Relaxed structures from a DFT study of Al(EtCp)I adsorbed on Al/Ir-terminated IrAl(110)

They can include metastable forms and reference structures, such as a clean host or a free molecule. Learned potentials proposed many of the starting structures, and made any amorphous part.

A slab (Al33C7H9IIr32), relaxed in rev-vdW-DF2 with the first 32 atoms held:
82
Lattice="10.4141 0 0 -3.4714 9.8185 0 0 0 25" pbc="T T F"
Ir 0.868 1.227 6
Al 3.471 1.227 6
Ir 6.075 1.227 6
Al 8.678 1.227 6
Al 0 3.682 6
Ir 2.603 3.682 6
Al 5.207 3.682 6
Ir 7.81 3.682 6
Ir -0.868 6.136 6
Al 1.736 6.136 6
Ir 4.339 6.136 6
Al 6.943 6.136 6
Al -1.736 8.591 6
Ir 0.868 8.591 6
Al 3.471 8.591 6
Ir 6.075 8.591 6
Al 0 0 8.126
Ir 2.603 0 8.126
Al 5.207 0 8.126
Ir 7.81 0 8.126
Ir -0.868 2.455 8.126
Al 1.736 2.455 8.126
Ir 4.339 2.455 8.126
Al 6.943 2.455 8.126
Al -1.736 4.909 8.126
Ir 0.868 4.909 8.126
Al 3.471 4.909 8.126
Ir 6.075 4.909 8.126
Ir -2.603 7.364 8.126
Al 0 7.364 8.126
Ir 2.603 7.364 8.126
Al 5.207 7.364 8.126
Ir 0.853 1.241 10.209
Ir 6.093 1.211 10.208
Ir 2.586 3.689 10.207
Ir 7.832 3.671 10.207
Ir -0.852 6.123 10.209
Ir 4.326 6.15 10.206
Ir 0.885 8.581 10.208
Ir 6.058 8.6 10.208
Al 3.472 1.226 10.254
Al 8.681 1.226 10.284
Al 0.004 3.685 10.302
Al 5.209 3.68 10.279
Al 1.736 6.136 10.27
Al 6.944 6.135 10.254
Al -1.736 8.593 10.277
Al 3.469 8.585 10.299
Ir 2.637 0.023 12.273
Ir 4.319 2.424 12.274
Ir 0.919 4.933 12.338
Ir 6.096 4.939 12.274
Ir 2.596 7.307 12.337
Ir 7.801 7.326 12.272
Ir 7.836 0.029 12.354
Ir 9.524 2.419 12.357
Al 6.881 2.499 12.438
Al 3.552 4.852 12.448
Al -0.07 7.414 12.444
Al -3.4 9.771 12.434
Al 1.719 2.445 12.534
Al -1.725 4.884 12.518
Al 5.208 7.38 12.518
Al 1.762 9.816 12.516
Al 8.674 1.214 14.371
I 1.591 6.244 14.748
H 4.873 7.844 15.407
H 7.403 8.082 15.367
H 6.531 0.208 16.162
C 7.52 0.658 16.227
C 7.802 2.056 16.244
H 7.067 2.857 16.196
H 0.453 0.697 16.273
C 9.801 0.911 16.277
C 9.215 2.214 16.28
H -0.657 3.157 16.252
H 6.882 6.657 16.274
C 6.862 7.756 16.27
C 5.421 8.26 16.274
C 5.282 9.757 16.264
H 4.892 7.873 17.162
H 7.415 8.112 17.152

A slab (Al33C7H9IIr32), relaxed in rev-vdW-DF2 with the first 32 atoms held:
82
Lattice="10.4141 0 0 -3.4714 9.8185 0 0 0 25" pbc="T T F"
Ir 0.868 1.227 6
Al 3.471 1.227 6
Ir 6.075 1.227 6
Al 8.678 1.227 6
Al 0 3.682 6
Ir 2.603 3.682 6
Al 5.207 3.682 6
Ir 7.81 3.682 6
Ir -0.868 6.136 6
Al 1.736 6.136 6
Ir 4.339 6.136 6
Al 6.943 6.136 6
Al -1.736 8.591 6
Ir 0.868 8.591 6
Al 3.471 8.591 6
Ir 6.075 8.591 6
Al 0 0 8.126
Ir 2.603 0 8.126
Al 5.207 0 8.126
Ir 7.81 0 8.126
Ir -0.868 2.455 8.126
Al 1.736 2.455 8.126
Ir 4.339 2.455 8.126
Al 6.943 2.455 8.126
Al -1.736 4.909 8.126
Ir 0.868 4.909 8.126
Al 3.471 4.909 8.126
Ir 6.075 4.909 8.126
Ir -2.603 7.364 8.126
Al 0 7.364 8.126
Ir 2.603 7.364 8.126
Al 5.207 7.364 8.126
Ir 0.855 1.224 10.202
Ir 6.042 1.255 10.222
Ir 2.616 3.679 10.221
Ir 7.826 3.667 10.212
Ir -0.843 6.122 10.204
Ir 4.338 6.134 10.203
Ir 0.871 8.589 10.196
Ir 6.069 8.597 10.196
Al 3.465 1.216 10.289
Al 8.668 1.219 10.275
Al 0.001 3.673 10.295
Al 5.207 3.692 10.293
Al 6.952 6.148 10.261
Al 1.754 6.15 10.263
Al -1.741 8.573 10.251
Al 3.472 8.598 10.272
Ir 7.806 0.007 12.28
Ir 0.889 4.9 12.327
Ir 6.092 4.948 12.262
Ir -2.599 7.384 12.277
Ir 2.616 7.359 12.282
Ir -0.893 9.741 12.261
Al 1.769 2.392 12.377
Ir 4.362 2.444 12.382
Ir -0.838 2.462 12.371
Al 6.991 2.474 12.488
Al 8.658 4.96 12.474
Al 5.223 7.391 12.507
Al 1.728 9.781 12.465
Al 3.465 4.921 12.597
Al 0.002 7.318 12.567
Al 6.923 9.817 12.563
Al 0.129 3.69 14.332
C 4.116 2.681 14.648
H 5.022 2.096 14.849
H 4.932 4.756 15.033
H 2.614 1.062 15.056
C 2.852 2.126 15.062
C 4.065 4.096 15.052
H 3.939 6.995 15.405
H 1.61 6.107 15.548
C 2.052 3.149 15.611
C 2.844 4.376 15.644
I -1.426 4.452 16.227
C 2.393 5.685 16.21
H 1.237 2.931 16.313
C 3.507 6.715 16.379
H 3.115 7.634 16.836
H 4.318 6.332 17.017
H 1.886 5.499 17.172

A slab (Al33C7H9IIr32), relaxed in rev-vdW-DF2 with the first 32 atoms held:
82
Lattice="10.4141 0 0 -3.4714 9.8185 0 0 0 25" pbc="T T F"
Ir 0.868 1.227 6
Al 3.471 1.227 6
Ir 6.075 1.227 6
Al 8.678 1.227 6
Al 0 3.682 6
Ir 2.603 3.682 6
Al 5.207 3.682 6
Ir 7.81 3.682 6
Ir -0.868 6.136 6
Al 1.736 6.136 6
Ir 4.339 6.136 6
Al 6.943 6.136 6
Al -1.736 8.591 6
Ir 0.868 8.591 6
Al 3.471 8.591 6
Ir 6.075 8.591 6
Al 0 0 8.126
Ir 2.603 0 8.126
Al 5.207 0 8.126
Ir 7.81 0 8.126
Ir -0.868 2.455 8.126
Al 1.736 2.455 8.126
Ir 4.339 2.455 8.126
Al 6.943 2.455 8.126
Al -1.736 4.909 8.126
Ir 0.868 4.909 8.126
Al 3.471 4.909 8.126
Ir 6.075 4.909 8.126
Ir -2.603 7.364 8.126
Al 0 7.364 8.126
Ir 2.603 7.364 8.126
Al 5.207 7.364 8.126
Ir 0.882 1.214 10.208
Ir 6.057 1.243 10.207
Ir 2.621 3.673 10.208
Ir 7.793 3.692 10.209
Ir -0.884 6.15 10.209
Ir 4.351 6.122 10.206
Ir 0.846 8.603 10.209
Ir 6.092 8.584 10.206
Al 3.469 1.228 10.284
Al 8.677 1.228 10.254
Al 0.001 3.682 10.278
Al 5.209 3.687 10.299
Al 1.734 6.138 10.255
Al 6.942 6.137 10.27
Al -1.74 8.587 10.301
Al 3.468 8.592 10.279
Ir 7.829 0.03 12.274
Ir 9.513 2.432 12.274
Ir 0.878 4.95 12.274
Ir 6.076 4.967 12.336
Ir 2.58 7.336 12.274
Ir 7.756 7.34 12.338
Ir 2.622 0.038 12.359
Ir 4.314 2.424 12.353
Al 1.666 2.508 12.429
Al -1.665 4.859 12.445
Al 5.125 7.42 12.449
Al 1.796 9.776 12.443
Al 0.014 0.007 12.516
Al 6.916 2.457 12.515
Al 3.467 4.892 12.532
Al -0.013 7.39 12.518
Al 3.458 1.238 14.373
I 7.112 6.007 14.743
H 0.353 2.085 15.342
H -3.267 9.357 15.404
H 9.248 0.34 16.191
C 2.165 1.369 16.247
C 0.666 1.505 16.232
C 3.103 2.449 16.226
H 5.346 2.484 16.224
H 2.847 3.505 16.168
H -0.956 8.973 16.246
C 2.925 0.161 16.275
C 10.333 0.176 16.256
C 4.315 0.492 16.283
C 4.423 1.911 16.266
H 1.669 9.602 16.278
H 0.368 2.119 17.1
H 7.071 9.429 17.178

A slab (Al33C7H9IIr32), relaxed in rev-vdW-DF2 with the first 32 atoms held:
82
Lattice="10.4141 0 0 -3.4714 9.8185 0 0 0 25" pbc="T T F"
Ir 0.868 1.227 6
Al 3.471 1.227 6
Ir 6.075 1.227 6
Al 8.678 1.227 6
Al 0 3.682 6
Ir 2.603 3.682 6
Al 5.207 3.682 6
Ir 7.81 3.682 6
Ir -0.868 6.136 6
Al 1.736 6.136 6
Ir 4.339 6.136 6
Al 6.943 6.136 6
Al -1.736 8.591 6
Ir 0.868 8.591 6
Al 3.471 8.591 6
Ir 6.075 8.591 6
Al 0 0 8.126
Ir 2.603 0 8.126
Al 5.207 0 8.126
Ir 7.81 0 8.126
Ir -0.868 2.455 8.126
Al 1.736 2.455 8.126
Ir 4.339 2.455 8.126
Al 6.943 2.455 8.126
Al -1.736 4.909 8.126
Ir 0.868 4.909 8.126
Al 3.471 4.909 8.126
Ir 6.075 4.909 8.126
Ir -2.603 7.364 8.126
Al 0 7.364 8.126
Ir 2.603 7.364 8.126
Al 5.207 7.364 8.126
Ir 6.113 1.2 10.211
Ir 0.84 1.266 10.224
Ir 2.599 3.682 10.19
Ir 7.849 3.655 10.241
Ir 4.337 6.123 10.188
Ir -0.896 6.157 10.217
Ir 0.87 8.586 10.197
Ir 6.072 8.591 10.211
Al 3.496 1.238 10.251
Al 8.692 1.25 10.325
Al 0.001 3.689 10.323
Al 5.206 3.66 10.263
Al 1.733 6.136 10.253
Al 6.933 6.133 10.283
Al -1.728 8.598 10.282
Al 3.456 8.562 10.264
Al 0.081 0.005 12.31
Ir 2.66 0.048 12.257
Ir 4.352 2.439 12.283
Ir 6.059 4.86 12.265
Ir 0.918 4.955 12.277
Ir 2.588 7.319 12.279
Ir 4.343 9.789 12.336
Al -1.728 4.92 12.394
Ir -2.565 7.342 12.361
Al 5.172 7.305 12.402
Al 6.9 2.405 12.523
Al 1.799 2.501 12.476
Al 0.027 7.391 12.52
Al 1.762 9.81 12.528
Ir -0.83 2.471 12.57
Al 3.484 4.875 12.578
Al 8.69 0.008 14.501
H -0.648 4.429 14.606
C -1.195 3.479 14.665
C -0.494 2.276 14.992
I 7.276 7.964 15.026
H 0.589 2.22 15.1
H 7.131 4.171 15.222
C 7.897 3.398 15.298
H 5.742 0.315 15.576
C 9.02 1.44 15.85
C 7.789 2.247 16.024
C 6.094 0.425 16.613
H 9.489 1 16.742
H 5.809 2.571 16.722
H 3.397 9.48 16.799
C 6.621 1.842 16.872
H 5.249 0.195 17.278
H 6.92 1.919 17.934

A slab (Al33C7H9IIr32), relaxed in rev-vdW-DF2 with the first 32 atoms held:
82
Lattice="10.4141 0 0 -3.4714 9.8185 0 0 0 25" pbc="T T F"
Ir 0.868 1.227 6
Al 3.471 1.227 6
Ir 6.075 1.227 6
Al 8.678 1.227 6
Al 0 3.682 6
Ir 2.603 3.682 6
Al 5.207 3.682 6
Ir 7.81 3.682 6
Ir -0.868 6.136 6
Al 1.736 6.136 6
Ir 4.339 6.136 6
Al 6.943 6.136 6
Al -1.736 8.591 6
Ir 0.868 8.591 6
Al 3.471 8.591 6
Ir 6.075 8.591 6
Al 0 0 8.126
Ir 2.603 0 8.126
Al 5.207 0 8.126
Ir 7.81 0 8.126
Ir -0.868 2.455 8.126
Al 1.736 2.455 8.126
Ir 4.339 2.455 8.126
Al 6.943 2.455 8.126
Al -1.736 4.909 8.126
Ir 0.868 4.909 8.126
Al 3.471 4.909 8.126
Ir 6.075 4.909 8.126
Ir -2.603 7.364 8.126
Al 0 7.364 8.126
Ir 2.603 7.364 8.126
Al 5.207 7.364 8.126
Ir 0.836 1.249 10.22
Ir 6.045 1.234 10.219
Ir 2.632 3.659 10.225
Ir 7.815 3.686 10.224
Ir -0.858 6.136 10.198
Ir 4.379 6.114 10.207
Ir 0.866 8.592 10.192
Ir 6.08 8.59 10.196
Al 3.461 1.214 10.294
Al 8.675 1.218 10.29
Al -0.001 3.69 10.289
Al 5.204 3.667 10.296
Al 1.751 6.145 10.26
Al 6.968 6.161 10.271
Al -1.735 8.592 10.26
Al 3.47 8.57 10.251
Ir 0.914 4.935 12.266
Ir 6.097 4.893 12.34
Ir -2.565 7.386 12.287
Ir 2.624 7.363 12.279
Ir 4.32 9.743 12.267
Ir -0.889 9.778 12.277
Ir -0.831 2.43 12.386
Al 1.747 2.442 12.414
Ir 4.38 2.401 12.412
Al 6.998 2.382 12.359
Al -1.716 4.95 12.468
Al 3.488 4.964 12.458
Al 5.228 7.332 12.537
Al 1.72 9.747 12.508
Al 6.932 9.769 12.501
Al 0.033 7.368 12.553
H -0.663 2.16 14.328
Al 5.942 3.946 14.48
C 8.941 2.907 14.649
H -0.262 4.774 14.95
H 7.322 1.463 15.196
I 3.829 2.499 15.22
C 7.732 2.472 15.248
C -1.171 4.212 15.175
H 6.96 7.043 15.41
C 7.26 3.546 16.103
C 8.241 4.61 16.05
C 6.954 6.761 16.474
H -1.318 6.472 16.602
H 6.014 6.225 16.684
C 8.179 5.9 16.811
H 6.572 3.393 16.938
H 6.949 7.684 17.072
H 8.183 5.68 17.893

A slab (Al33C7H9IIr32), relaxed in rev-vdW-DF2 with the first 32 atoms held:
82
Lattice="10.4141 0 0 -3.4714 9.8185 0 0 0 25" pbc="T T F"
Ir 0.868 1.227 6
Al 3.471 1.227 6
Ir 6.075 1.227 6
Al 8.678 1.227 6
Al 0 3.682 6
Ir 2.603 3.682 6
Al 5.207 3.682 6
Ir 7.81 3.682 6
Ir -0.868 6.136 6
Al 1.736 6.136 6
Ir 4.339 6.136 6
Al 6.943 6.136 6
Al -1.736 8.591 6
Ir 0.868 8.591 6
Al 3.471 8.591 6
Ir 6.075 8.591 6
Al 0 0 8.126
Ir 2.603 0 8.126
Al 5.207 0 8.126
Ir 7.81 0 8.126
Ir -0.868 2.455 8.126
Al 1.736 2.455 8.126
Ir 4.339 2.455 8.126
Al 6.943 2.455 8.126
Al -1.736 4.909 8.126
Ir 0.868 4.909 8.126
Al 3.471 4.909 8.126
Ir 6.075 4.909 8.126
Ir -2.603 7.364 8.126
Al 0 7.364 8.126
Ir 2.603 7.364 8.126
Al 5.207 7.364 8.126
Ir 0.838 1.242 10.231
Ir 6.069 1.235 10.204
Ir 2.579 3.703 10.23
Al 5.21 3.693 10.244
Ir 7.837 3.655 10.226
Ir -0.834 6.121 10.223
Ir 4.336 6.139 10.195
Al -1.745 8.583 10.245
Ir 0.856 8.597 10.201
Ir 6.069 8.596 10.198
Al 3.474 1.228 10.294
Al 8.668 1.223 10.302
Al -0.008 3.68 10.3
Al 6.939 6.141 10.273
Al 1.741 6.153 10.297
Al 3.466 8.591 10.255
Ir 4.345 2.467 12.328
Ir 6.059 4.885 12.269
Ir -2.587 7.39 12.271
Ir 2.635 7.392 12.287
Ir -0.875 9.812 12.325
Ir 4.317 9.778 12.284
Al 1.722 2.461 12.415
Ir 0.829 4.894 12.417
Al 8.604 4.962 12.393
Al 6.912 2.422 12.488
Ir -0.863 2.487 12.461
Al 3.48 4.918 12.473
Al 5.229 7.341 12.524
Al 0.029 7.411 12.492
Al 1.736 9.809 12.501
Al 6.943 9.812 12.463
Al 3.141 1.466 14.298
C -0.032 4.66 14.442
C -0.899 3.436 14.475
C 1.348 4.223 14.468
C -0.053 2.264 14.591
H 8.037 0.438 14.711
C 1.401 2.725 14.712
H 2.113 4.851 14.931
H -0.365 5.578 14.933
H 8.536 3.486 14.959
H 0.123 0.167 15.101
C 9.996 1.067 15.456
C 8.522 0.75 15.658
H 1.706 2.578 15.771
H 7.959 1.608 16.055
H 0.034 1.274 16.447
H 4.934 9.737 16.369
I 4.105 0.788 16.541
